Relaxed structures: Fm-3m HfO2(111) on F-43m InSb(111)A

7 cells of HfO2(111) on 4 of InSb(111)A, with [12-3] along [10-1]; the film is strained by −2.1% and −2.1% in the plane and +2.7% along its normal. The learned potential PET-MAD placed the film on the substrate, for up to three pairs of terminations. DFT then relaxed up to 6 Å on each side of the interface, with the rest of the substrate held and the rest of the film rigid, and the same atoms of each slab alone.

The strained slab of Fm-3m HfO2(111) alone (49 Hf and 98 O atoms), relaxed in r2SCAN+rVV10:
147
Lattice="9.2313 0 0 -4.6157 7.9946 0 0 0 33.6" pbc="T T F"
O 7.245 0.381 7.031
O 1.311 1.523 7.031
O 4.608 2.665 7.03
O -1.326 3.808 7.03
O 1.97 4.95 7.031
O 5.267 6.091 7.03
O -0.667 7.233 7.031
Hf 9.222 0 7.862
Hf 3.288 1.142 7.862
Hf 6.584 2.284 7.862
Hf 0.65 3.426 7.862
Hf 3.947 4.569 7.862
Hf -1.987 5.711 7.862
Hf 1.31 6.852 7.862
O 5.267 0.762 8.629
O -0.668 1.904 8.629
O 2.63 3.046 8.628
O 5.926 4.188 8.628
O -0.008 5.33 8.629
O 3.289 6.472 8.629
O -2.646 7.614 8.629
O 9.223 0.001 10.04
O 3.288 1.143 10.04
O 6.585 2.285 10.04
O 0.651 3.427 10.04
O 3.948 4.569 10.041
O -1.987 5.711 10.04
O 1.311 6.853 10.04
Hf 5.266 0.762 10.813
Hf -0.669 1.904 10.813
Hf 2.628 3.046 10.813
Hf 5.925 4.189 10.813
Hf -0.009 5.33 10.812
Hf 3.288 6.473 10.813
Hf -2.647 7.615 10.813
O 7.245 0.382 11.581
O 1.31 1.524 11.581
O 4.607 2.666 11.581
O -1.327 3.808 11.581
O 1.969 4.95 11.581
O 5.266 6.092 11.581
O -0.668 7.234 11.58
O 5.266 0.763 13.05
O -0.668 1.905 13.05
O 2.629 3.047 13.05
O 5.926 4.189 13.05
O -0.009 5.332 13.05
O 3.288 6.473 13.05
O -2.646 7.616 13.05
Hf 7.244 0.382 13.814
Hf 1.31 1.524 13.814
Hf 4.607 2.666 13.814
Hf -1.328 3.808 13.814
Hf 1.969 4.951 13.814
Hf 5.266 6.093 13.814
Hf -0.668 7.235 13.814
O 9.222 0.002 14.578
O 3.288 1.144 14.578
O 6.585 2.286 14.578
O 0.65 3.428 14.578
O 3.947 4.57 14.578
O -1.987 5.712 14.578
O 1.31 6.854 14.578
O 7.244 0.382 16.036
O 1.31 1.524 16.036
O 4.607 2.667 16.036
O -1.328 3.809 16.036
O 1.969 4.951 16.036
O 5.266 6.093 16.036
O -0.668 7.235 16.036
Hf 9.222 0.002 16.8
Hf 3.288 1.144 16.8
Hf 6.585 2.286 16.8
Hf 0.65 3.428 16.8
Hf 3.947 4.57 16.8
Hf -1.987 5.712 16.8
Hf 1.31 6.854 16.8
O 5.266 0.763 17.564
O -0.668 1.905 17.564
O 2.628 3.047 17.564
O 5.925 4.189 17.564
O -0.009 5.331 17.564
O 3.288 6.473 17.564
O -2.647 7.615 17.564
O 9.222 0.002 19.022
O 3.288 1.144 19.022
O 6.585 2.286 19.022
O 0.651 3.428 19.022
O 3.947 4.57 19.022
O -1.987 5.712 19.022
O 1.31 6.854 19.022
Hf 5.266 0.763 19.787
Hf -0.668 1.905 19.787
Hf 2.628 3.047 19.787
Hf 5.925 4.189 19.787
Hf -0.009 5.331 19.787
Hf 3.288 6.473 19.787
Hf -2.647 7.615 19.787
O 7.244 0.382 20.55
O 1.31 1.524 20.55
O 4.607 2.667 20.55
O -1.328 3.809 20.55
O 1.969 4.951 20.55
O 5.266 6.093 20.55
O -0.668 7.235 20.55
O 5.267 0.762 22.018
O -0.667 1.904 22.018
O 2.63 3.046 22.018
O 5.927 4.189 22.018
O -0.008 5.331 22.018
O 3.289 6.473 22.018
O -2.646 7.615 22.018
Hf 7.242 0.381 22.782
Hf 1.307 1.523 22.782
Hf 4.604 2.665 22.782
Hf -1.33 3.807 22.782
Hf 1.967 4.949 22.782
Hf 5.264 6.091 22.782
Hf -0.671 7.233 22.782
O 9.223 0.001 23.555
O 3.289 1.143 23.555
O 6.586 2.285 23.555
O 0.651 3.427 23.555
O 3.948 4.569 23.555
O -1.986 5.711 23.555
O 1.311 6.853 23.555
O 7.246 0.381 24.965
O 1.312 1.524 24.965
O 4.609 2.666 24.965
O -1.326 3.808 24.965
O 1.971 4.95 24.965
O 5.268 6.092 24.965
O -0.666 7.234 24.965
Hf 3.287 1.14 25.729
Hf 6.583 2.283 25.729
Hf 0.649 3.425 25.729
Hf 3.946 4.567 25.729
Hf -1.988 5.709 25.729
Hf 1.308 6.851 25.729
Hf 4.605 7.993 25.729
O 5.268 0.763 26.567
O -0.666 1.905 26.567
O 2.631 3.047 26.567
O 5.927 4.19 26.567
O -0.007 5.332 26.567
O 3.29 6.474 26.567
O -2.644 7.616 26.567

The interface (49 Hf, 24 In, 98 O and 24 Sb atoms), relaxed in r2SCAN+rVV10:
195
Lattice="9.2313 0 0 -4.6157 7.9946 0 0 0 57.6" pbc="T T F"
Sb 4.703 0.044 6.986
Sb 9.156 0.042 6.989
Sb 6.927 3.902 6.987
In 2.316 0.722 8.277
In 6.93 1.331 8.283
In -0.515 5.628 8.273
In 5.147 5.63 8.279
Sb 2.31 1.347 11.033
Sb 0.013 5.321 11.034
Sb 4.603 5.32 11.034
Sb 6.924 1.331 11.097
In 0 2.665 11.991
In 4.616 2.665 11.991
In -2.308 6.662 11.991
In 2.308 6.662 11.991
Sb 0 2.665 14.818
Sb 4.616 2.665 14.818
Sb -2.308 6.662 14.818
Sb 2.308 6.662 14.818
In 0 0 15.76
In 4.616 0 15.76
In -2.308 3.997 15.76
In 2.308 3.997 15.76
Sb 0 0 18.587
Sb 4.616 0 18.587
Sb -2.308 3.997 18.587
Sb 2.308 3.997 18.587
In 2.308 1.332 19.529
In 6.923 1.332 19.529
In 0 5.33 19.529
In 4.616 5.33 19.529
Sb 2.308 1.332 22.355
Sb 6.923 1.332 22.355
Sb 0 5.33 22.355
Sb 4.616 5.33 22.355
In 4.614 2.654 23.229
In -2.296 6.67 23.221
In 2.293 6.669 23.199
In 0.005 2.669 23.573
Sb 4.659 2.736 26.03
Sb 2.428 6.631 25.985
Sb -2.314 6.697 26.016
In 4.695 0.008 26.287
Sb 0.01 2.715 26.674
In 6.75 4.179 27.349
In 4.646 7.834 27.334
In 2.536 4.116 27.354
Sb 4.638 5.403 28.992
O 5.411 3.461 31.326
O 2.598 5.903 31.323
O -3.127 7.106 31.316
O 4.705 0.164 31.396
O 8.004 1.288 31.408
O 2.083 2.459 31.406
O -0.587 4.736 31.407
Hf 4.709 5.495 31.957
Hf 0.749 0.914 32.241
Hf 4.058 2.071 32.242
Hf 7.336 3.212 32.243
Hf 1.417 4.355 32.244
Hf -1.24 6.641 32.241
Hf 2.066 7.765 32.245
O 3.463 4.062 32.924
O -2.666 5.131 32.925
O 4.091 7.286 32.926
O 2.735 0.548 33.021
O 6.026 1.673 33.028
O 0.092 2.826 32.99
O 0.734 6.26 33.023
O 0.714 0.899 34.386
O 4.028 2.118 34.393
O 7.341 3.255 34.386
O 1.449 4.331 34.384
O -1.267 6.596 34.395
O 2.122 7.764 34.395
O 4.708 5.493 34.585
Hf 2.719 0.551 35.182
Hf 6.034 1.692 35.183
Hf 0.091 2.828 35.184
Hf 3.411 3.992 35.188
Hf -2.577 5.123 35.189
Hf 0.748 6.244 35.183
Hf 4.054 7.365 35.189
O 4.707 0.164 35.902
O 7.997 1.33 35.948
O 2.051 2.431 35.949
O -0.544 4.726 35.949
O 5.385 3.543 35.971
O 2.678 5.878 35.971
O -3.177 7.058 35.973
O 2.729 0.545 37.419
O 6.026 1.687 37.419
O 0.091 2.829 37.419
O 3.388 3.972 37.419
O -2.546 5.114 37.419
O 0.751 6.256 37.419
O 4.048 7.398 37.419
Hf 4.707 0.164 38.184
Hf 8.004 1.306 38.184
Hf 2.069 2.449 38.184
Hf 5.366 3.591 38.184
Hf -0.568 4.733 38.184
Hf 2.728 5.875 38.184
Hf -3.206 7.017 38.184
O 0.75 0.926 38.947
O 4.047 2.068 38.947
O 7.344 3.21 38.947
O 1.41 4.352 38.947
O 4.707 5.494 38.947
O -1.228 6.636 38.947
O 2.069 7.778 38.947
O 4.707 0.165 40.406
O 8.004 1.307 40.406
O 2.069 2.449 40.406
O 5.366 3.591 40.406
O -0.568 4.733 40.406
O 2.729 5.875 40.406
O -3.206 7.017 40.406
Hf 0.75 0.926 41.17
Hf 4.047 2.068 41.17
Hf 7.344 3.21 41.17
Hf 1.41 4.352 41.17
Hf 4.707 5.494 41.17
Hf -1.228 6.636 41.17
Hf 2.069 7.778 41.17
O 2.729 0.545 41.934
O 6.025 1.687 41.934
O 0.091 2.829 41.934
O 3.388 3.971 41.934
O -2.546 5.113 41.934
O 0.75 6.256 41.934
O 4.047 7.398 41.934
O 0.751 0.926 43.392
O 4.047 2.068 43.392
O 7.344 3.21 43.392
O 1.41 4.352 43.392
O 4.707 5.494 43.392
O -1.228 6.636 43.392
O 2.069 7.779 43.392
Hf 2.729 0.545 44.156
Hf 6.025 1.687 44.156
Hf 0.091 2.829 44.156
Hf 3.388 3.971 44.156
Hf -2.546 5.113 44.156
Hf 0.75 6.255 44.156
Hf 4.047 7.398 44.156
O 4.707 0.164 44.92
O 8.004 1.307 44.92
O 2.069 2.449 44.92
O 5.366 3.591 44.92
O -0.568 4.733 44.92
O 2.729 5.875 44.92
O -3.206 7.017 44.92
O 2.73 0.544 46.388
O 6.027 1.687 46.388
O 0.092 2.829 46.388
O 3.389 3.971 46.388
O -2.545 5.113 46.388
O 0.751 6.255 46.388
O 4.048 7.397 46.388
Hf 4.704 0.163 47.152
Hf 8.001 1.305 47.152
Hf 2.067 2.447 47.152
Hf 5.364 3.589 47.152
Hf -0.571 4.731 47.152
Hf 2.726 5.873 47.152
Hf -3.208 7.015 47.152
O 0.751 0.925 47.924
O 4.048 2.067 47.924
O 7.345 3.209 47.924
O 1.411 4.351 47.924
O 4.708 5.493 47.924
O -1.227 6.635 47.924
O 2.07 7.777 47.924
O 4.709 0.164 49.334
O 8.005 1.306 49.334
O 2.071 2.448 49.334
O 5.368 3.59 49.334
O -0.567 4.732 49.334
O 2.73 5.874 49.334
O -3.204 7.016 49.334
Hf 0.749 0.923 50.099
Hf 4.046 2.065 50.099
Hf 7.343 3.207 50.099
Hf 1.409 4.349 50.099
Hf 4.705 5.491 50.099
Hf -1.229 6.633 50.099
Hf 2.068 7.775 50.099
O 2.731 0.545 50.937
O 6.028 1.688 50.937
O 0.093 2.83 50.937
O 3.39 3.972 50.937
O -2.544 5.114 50.937
O 0.753 6.256 50.937
O 4.049 7.398 50.937
